Relaxed structures from a DFT study of an O vacancy near the interface of amorphous HfO2 on amorphous InGaZnO4

They can include metastable forms and reference structures, such as a clean host or a free molecule. Learned potentials proposed many of the starting structures, and made any amorphous part.

A periodic cell (Ga40Hf80In40O319Zn40), relaxed in HSE06:
519
Lattice="11 11 0 -11 11 0 0 0 26.3517" pbc="T T T"
O -4.954 8.433 0.108
O 6.053 8.401 0.114
O -3.137 12.066 0.062
O 7.864 12.055 0.074
In -9.296 9.334 0.249
In 1.727 9.317 0.232
O 4.382 5.715 0.412
O 4.366 16.746 0.436
O -5.84 11.122 0.474
O 5.18 11.066 0.489
Ga 0.874 4.332 0.715
O -7.58 8.297 0.667
O 3.44 8.281 0.653
Ga 0.885 15.345 0.721
In -1.493 2.16 0.888
O -0.597 5.61 0.87
In -1.474 13.168 0.861
O -0.606 16.62 0.897
Zn 5.244 13.006 1.002
Zn -5.773 13.05 1.011
O 0.219 7.967 1.114
O 0.171 18.993 1.13
O -3.338 9.789 1.515
O 7.644 9.787 1.533
Zn -4.018 7.515 1.586
Zn 6.963 7.473 1.58
O -3.812 5.434 1.69
O -3.819 16.412 1.683
In -6.171 9.583 1.794
In -1.284 9.57 1.842
In 4.836 9.562 1.84
O -10.275 10.314 1.864
O 0.764 10.282 1.853
In 1.893 12.012 1.925
In -9.121 12.058 1.91
In -1.316 20.535 1.869
O 0.783 2.863 2.006
O 1.858 5.375 1.963
Zn -3.724 11.614 2.047
O 0.825 13.859 2.01
O 1.843 16.396 1.978
In 3.626 6.619 2.138
Zn 7.26 11.575 2.132
Ga -1.992 5.519 2.201
O 3.659 13.104 2.208
O -7.356 13.184 2.211
Ga -2.004 16.512 2.226
In 3.633 17.62 2.207
O -2.203 7.459 2.288
O -2.244 18.444 2.329
O -4.4 13.437 2.405
O 6.606 13.407 2.381
Ga 0.657 6.762 2.455
Ga 0.635 17.781 2.459
O -1.762 3.68 2.612
O -1.715 11.855 2.593
O -1.762 14.662 2.626
O 9.222 11.914 2.696
O 5.338 7.734 2.776
O -5.642 7.771 2.763
O -7.805 10.473 2.812
Zn 2.935 3.806 2.909
O 3.207 10.389 2.892
Zn 2.933 14.747 2.862
Zn -4.819 15.243 2.933
Zn 6.194 15.21 2.894
O 1.995 7.802 3.128
O 1.96 18.854 3.108
O -5.154 10.856 3.359
O 4.488 15.868 3.419
O 4.495 4.959 3.497
O 5.858 10.82 3.483
O -0.535 5.926 3.616
Ga -9.369 9.645 3.556
Ga 1.605 9.57 3.621
O -0.544 16.94 3.638
Zn 4.234 11.908 3.728
Zn -6.755 11.953 3.701
In 0.091 3.846 3.795
Zn 8.164 13.47 3.842
In 0.112 14.88 3.776
O -0.667 9.305 3.912
Zn -2.884 13.507 3.863
O -0.772 20.301 3.936
O -9.818 11.614 4.105
O 1.248 11.558 4.108
O -3.325 6.014 4.538
In -1.873 7.608 4.478
In -0.819 11.427 4.517
O -3.345 16.97 4.532
In -1.932 18.603 4.529
O 1.977 4.051 4.593
In 10.149 11.355 4.612
O 2.002 14.996 4.568
In -5.184 7.229 4.725
In 5.757 7.155 4.727
Ga -4.157 10.409 4.803
O -3.686 8.687 4.949
O 3.694 17.862 4.867
Ga 6.782 10.349 4.976
O 6.78 14.287 5.029
O 3.665 6.905 5.095
O 7.218 8.611 5.065
O -4.261 14.323 5.072
O -0.851 2.618 5.16
O -2.845 11.728 5.175
O -0.799 13.659 5.154
O 8.138 11.62 5.315
O -8.963 9.448 5.41
O -7.269 12.7 5.39
O 3.769 12.67 5.42
In 3.64 4.875 5.537
In 3.653 15.863 5.469
O 1.897 9.299 5.556
Ga -3.749 4.833 5.89
Ga -3.745 15.848 5.94
Ga -8.004 8.027 6.056
In -9.001 11.634 6.074
In 1.985 11.653 6.093
Zn -5.609 13.194 6.111
Zn 5.444 13.178 6.075
O -5.365 5.661 6.259
Ga 2.967 8.021 6.333
O -5.023 11.112 6.281
O 5.665 5.699 6.353
O -1.03 7.501 6.414
O -0.131 10.883 6.429
O 5.982 11.045 6.52
O -1.121 18.518 6.48
O -0.067 21.742 6.523
O -6.257 8.505 6.644
Zn 0.212 8.963 6.683
Zn 0.385 19.791 6.745
Ga -0.438 3 6.914
O 4.664 8.567 6.944
Ga -0.362 14.041 6.903
Ga -3.271 11.985 7.046
Ga 7.731 11.977 7.149
O -0.007 4.734 7.292
O 0.092 15.758 7.334
O 1.813 18.399 7.291
O -2.684 4.889 7.387
Ga -6.134 10.171 7.41
O 3.381 4.385 7.514
Ga -1.276 6.101 7.545
O 3.33 15.496 7.47
O -2.685 15.937 7.455
O 0.978 1.936 7.586
Ga 4.753 10.255 7.642
O 0.992 12.942 7.585
Ga -1.195 17.068 7.557
Zn -5.447 7.013 7.681
O 2.039 7.203 7.72
O -7.873 10.728 7.664
O 3.004 10.797 7.717
O -4.515 13.241 7.711
O -1.812 13.198 7.745
O 6.481 13.288 7.713
O -1.82 2.13 7.796
Zn 5.52 7.018 7.777
Zn 1.69 5.262 7.958
O -2.561 10.606 8.031
Zn 1.774 16.583 7.997
O 8.425 10.596 8.167
In -0.634 11.415 8.419
In 10.41 11.374 8.471
O -3.82 7.327 8.639
O 0.49 9.559 8.705
O 0.636 20.482 8.82
O 7.059 7.384 8.885
In -3.182 14.421 8.95
In -3.193 3.494 9.005
O -5.273 10.429 8.976
Zn 2.071 13.124 9.124
Ga 4.234 15.568 9.134
Zn 2.028 2.234 9.152
In -3.512 9.239 9.242
Ga -8.6 10.016 9.227
O 4.484 17.489 9.182
Ga 4.145 4.518 9.295
O 4.473 6.455 9.319
O -0.837 6.697 9.262
Ga 2.424 9.833 9.316
O -0.733 17.609 9.312
In 7.824 9.137 9.399
O 5.267 10.636 9.368
Zn 5.511 12.635 9.412
Zn -5.471 12.374 9.459
O -7.059 13.645 9.52
O 3.898 13.733 9.544
Ga 2.742 7.334 9.601
O 6.07 15.521 9.791
O 2.305 5.364 9.893
Ga -0.243 8.393 9.949
O -4.91 15.414 9.944
O -7.363 8.928 10
O 2.393 16.405 9.979
Ga 0.04 19.215 10.042
O 2.243 11.375 10.326
O -8.86 11.475 10.251
O -3.78 12.907 10.314
O 7.235 12.946 10.313
O 10.106 11.844 10.443
O -0.861 11.909 10.389
O -1.767 3.932 10.47
In -4.658 6.565 10.481
Ga 3.201 18.13 10.487
In 6.328 6.4 10.581
O -1.82 9.093 10.585
Ga -1.298 5.679 10.744
O -2.051 14.975 10.693
O -1.518 19.91 10.681
Ga -1.4 16.695 10.806
O 1.434 2.779 10.948
O 1.217 7.868 10.917
O 1.333 13.753 10.872
O -4.557 8.754 11.057
Ga -6.112 9.821 11.145
O 1.479 18.82 11.093
O 7.015 9.82 11.186
Ga 5.274 10.462 11.279
O -5.979 11.645 11.29
In 8.332 11.529 11.416
In -2.593 11.622 11.399
Ga 1.765 4.484 11.539
O -2.805 6.366 11.539
In -7.589 12.897 11.543
Ga 1.657 15.459 11.455
Zn 0.679 11.544 11.553
Zn -10.317 11.566 11.57
In 3.266 12.96 11.598
O -2.813 17.53 11.597
O 5.183 12.264 11.73
Zn -4.138 14.293 11.746
O -6.432 6.693 11.803
O 3.618 4.09 11.903
O 0.064 5.224 11.878
O 0.019 16.241 11.881
Zn 6.451 13.83 11.984
O 5.006 6.845 12.079
O 3.335 15.004 12.178
In -1.16 3.167 12.364
In -2.436 8.396 12.521
In -1.082 14.238 12.546
O 4.44 9.621 12.631
O 0.288 9.909 12.553
In -2.204 19.488 12.678
O 0.502 20.965 12.66
Ga 1.031 8.263 12.819
O -6.778 9.37 12.817
Ga 4.564 5.281 12.862
O -2.996 13.119 12.919
Ga 4.433 16.228 12.874
O -2.896 10.454 13.037
O 7.994 13.045 12.958
Ga 1.175 19.306 12.989
O 6.105 15.397 13.088
O -0.097 1.619 13.184
O -0.213 12.5 13.182
O -4.747 15.471 13.178
O -0.62 7.451 13.306
O 8.54 10.532 13.251
O 2.599 11.982 13.294
O -8.203 12.091 13.344
O 2.035 6.739 13.383
Zn 5.571 8.237 13.393
O -0.489 18.481 13.399
O 1.375 3.986 13.534
Zn -3.252 5.66 13.549
Zn -5.469 8.225 13.511
O 2.077 17.674 13.498
O 1.033 14.843 13.608
O -3.792 7.505 13.746
Zn -3.251 16.862 13.75
O -1.534 4.549 13.905
O 7.334 7.732 13.854
Zn -0.698 10.671 13.966
Zn 10.431 10.78 14.037
O -1.622 15.656 13.992
Hf 0.267 5.704 14.058
Zn 3.312 10.299 14.078
Zn -7.7 10.351 14.167
Hf 0.287 16.7 14.153
Hf 1.533 2.213 14.411
Hf 1.432 13.078 14.483
Hf -3.528 11.956 14.646
O 4.268 5.496 14.686
O 1.907 8.878 14.692
O 4.304 16.529 14.704
Hf 7.625 11.909 14.769
O 1.922 19.832 14.803
O -5.275 13.247 15.077
O 5.753 13.25 15.14
Hf 3.009 7.152 15.208
O 4.741 8.226 15.204
Hf 3.041 18.123 15.319
O -6.235 8.196 15.358
O -1.99 10.878 15.412
Hf -5.324 15.226 15.391
Hf 5.686 15.222 15.401
O -3.607 5.113 15.517
O 0.694 11.299 15.525
O 9.113 10.896 15.643
O -10.217 11.323 15.551
O -4.858 10.826 15.74
O 6.185 10.82 15.746
O -2.513 13.358 15.73
O -3.663 16.227 15.706
O 1.676 5.684 15.78
O -0.759 6.016 15.845
O 8.621 13.362 15.762
O 2.913 13.605 15.823
O -8.008 13.66 15.836
O 0.267 2.838 15.903
O 1.689 16.627 15.854
O -0.757 17.006 15.917
O 3.434 10.717 16.003
O 0.137 13.766 15.966
Hf -1.8 4.31 16.144
O -7.568 10.727 16.081
Hf -1.805 15.281 16.196
Hf 4.575 12.248 16.521
Hf -6.434 12.277 16.525
Hf -0.963 12.149 16.604
Hf -0.799 1.22 16.695
Hf 5.844 9.018 16.717
Hf -9.645 9.713 16.729
Hf 1.364 9.712 16.68
Hf -5.136 9.058 16.804
O -3.464 8.059 16.936
O 7.543 8.095 16.925
O 2.443 7.863 17.095
O -0.162 8.259 17.112
O -0.161 19.261 17.142
O 2.431 18.825 17.179
O -5.601 15.251 17.328
Hf 1.81 3.356 17.435
Hf 0.614 6.398 17.393
O 5.459 15.331 17.352
Hf 1.786 14.351 17.463
Hf 0.619 17.4 17.456
O -0.111 4.333 17.632
O -0.104 15.33 17.654
O 5.106 7.391 17.85
O -0.507 10.59 17.843
O -2.681 4.683 17.91
O -5.891 7.417 17.942
O 10.529 10.596 17.919
O -2.672 15.612 17.963
Hf -1.928 8.764 18.13
O -5.135 12.462 18.057
O 5.875 12.47 18.056
Hf -4.231 17.102 18.13
Hf -1.928 19.792 18.13
Hf -4.264 6.129 18.218
O 3.504 13.293 18.241
O 2.305 10.273 18.311
O -1.644 12.97 18.323
O -7.52 13.291 18.279
O -1.653 1.998 18.36
O -8.69 10.233 18.36
O 1.04 1.887 18.48
O 2.11 5.166 18.514
O 5.137 9.904 18.488
O -5.866 9.91 18.564
O -3.021 10.398 18.575
O 7.994 10.417 18.634
O 1.068 12.976 18.646
O 2.118 16.136 18.564
Hf -7.439 8.497 19.038
Hf 3.573 8.499 18.982
O -2.872 7.22 19.219
Hf -5.765 14.212 19.151
Hf 5.231 14.217 19.157
O -2.858 18.185 19.169
Hf -1.183 3.824 19.29
O -0.407 6.134 19.299
Hf -1.153 14.776 19.313
O -0.387 17.112 19.323
O -5.167 5.306 19.743
O 1.687 7.779 19.66
Hf 6.318 11.241 19.748
Hf -1.325 11.408 19.659
Hf 9.647 11.445 19.687
Hf -8.441 11.833 19.664
Hf 2.574 11.844 19.664
O -5.146 16.29 19.677
O 1.683 18.766 19.713
Hf -4.684 11.245 19.764
O -1 8.934 19.978
O -1.015 19.872 20.002
O -4.151 13.505 20.181
O 6.847 13.526 20.177
Hf 1.387 5.776 20.335
O -6.441 12.265 20.374
O 4.567 12.271 20.364
Hf 1.393 16.759 20.381
O -2.382 4.811 20.522
O -2.344 15.782 20.542
O 4.277 7.589 20.629
O -8.01 9.93 20.632
O 3.005 9.916 20.592
O -10.489 11.184 20.616
O 0.537 11.164 20.604
O 0.448 4.021 20.663
O -6.732 7.599 20.693
O 0.443 15.02 20.728
O -1.315 2.247 20.797
O -1.282 13.192 20.771
O -6.817 14.83 20.782
O 4.18 14.822 20.8
Hf -1.73 6.714 20.905
O -2.889 11.162 20.935
Hf -1.73 17.717 20.885
Hf 0.825 9.117 21.013
O 8.093 11.2 20.975
Hf 0.8 20.12 21.041
O 5.989 9.906 21.43
O -8.731 13.006 21.352
O 2.29 12.985 21.377
O -5.01 9.923 21.468
Hf 4.676 5.718 21.571
Hf 4.677 16.711 21.618
Hf -3.443 3.549 21.748
O 0.181 7.027 21.727
Hf -3.465 14.562 21.737
O 0.171 18.016 21.756
Hf 0.387 2.253 21.875
O -3.083 7.825 21.878
Hf 0.403 13.229 21.87
O -3.086 18.827 21.864
O 2.55 5.926 21.956
O 2.553 16.921 21.997
Hf 4.19 9.217 22.234
O -4.482 5.2 22.307
Hf -6.815 9.226 22.263
Hf -6.876 13.328 22.306
Hf 4.137 13.324 22.319
O -4.489 16.218 22.272
Hf -3.099 9.776 22.406
Hf 7.895 9.775 22.405
O 2.09 8.679 22.587
O -0.934 9.559 22.575
O 2.075 19.685 22.611
O -0.94 20.562 22.582
O -6.972 11.231 22.846
O 4.043 11.213 22.836
O -2.038 5.625 22.855
O -4.844 13.432 22.881
O 6.172 13.426 22.883
O -2.048 16.634 22.866
O -5.901 7.388 23.111
O 5.084 7.383 23.073
O 4.145 4.284 23.195
O 4.154 15.276 23.223
O -2.295 2.905 23.289
O -2.305 13.905 23.26
Hf 1.546 6.951 23.424
Hf 1.534 17.958 23.446
O 0.591 0.828 23.456
O 0.402 3.407 23.521
O 0.619 11.813 23.456
O 0.394 14.382 23.529
Hf -3.743 17.722 23.549
Hf -3.742 6.719 23.564
O -2.49 11.117 24.027
O 8.494 11.111 24.033
O -3.727 8.756 24.129
O 7.237 8.762 24.119
O -7.748 13.121 24.293
O 3.252 13.096 24.291
Hf -1.31 15.421 24.341
Hf -1.313 4.43 24.359
Hf -0.594 10.42 24.365
Hf 10.384 10.424 24.381
O -7.036 9.275 24.505
O 3.967 9.257 24.49
O 0.106 6.031 24.583
O -4.884 11.307 24.576
O 6.105 11.321 24.594
Hf -3.701 12.995 24.569
Hf 7.303 12.997 24.589
O 0.099 17.023 24.6
O 2.965 6.337 24.683
O 2.961 17.344 24.697
O -5.101 5.852 24.904
O 0.624 8.64 24.884
Hf -6.883 11.247 24.87
Hf 4.113 11.227 24.861
O -5.1 16.844 24.873
O 0.607 19.642 24.902
Hf 1.19 2.064 25.002
Hf 1.204 13.066 25.004
Hf 3.988 4.352 25.154
Hf 4.001 15.372 25.184
O -2.485 6.336 25.253
Hf -6.419 7.432 25.318
Hf 4.593 7.423 25.292
O -2.503 17.346 25.259
O -2.762 3.599 25.632
O -2.754 14.594 25.613
O -5.441 14.084 25.737
Hf -3.714 10.029 25.782
Hf 7.263 10.029 25.798
O 5.555 14.083 25.752
O -0.221 0.811 25.925
O -0.263 3.334 25.937
Hf -0.827 7.283 25.852
O -1.682 9.253 25.897
O -0.212 11.821 25.914
O -0.25 14.354 25.944
Hf -0.847 18.277 25.858
O -1.711 20.247 25.898
O 2.25 3.693 25.995
O 2.266 14.694 26.006
O -8.638 11.389 26.119
O 2.378 11.37 26.121
Zn -4.154 4.817 26.248
Zn -4.159 15.811 26.231
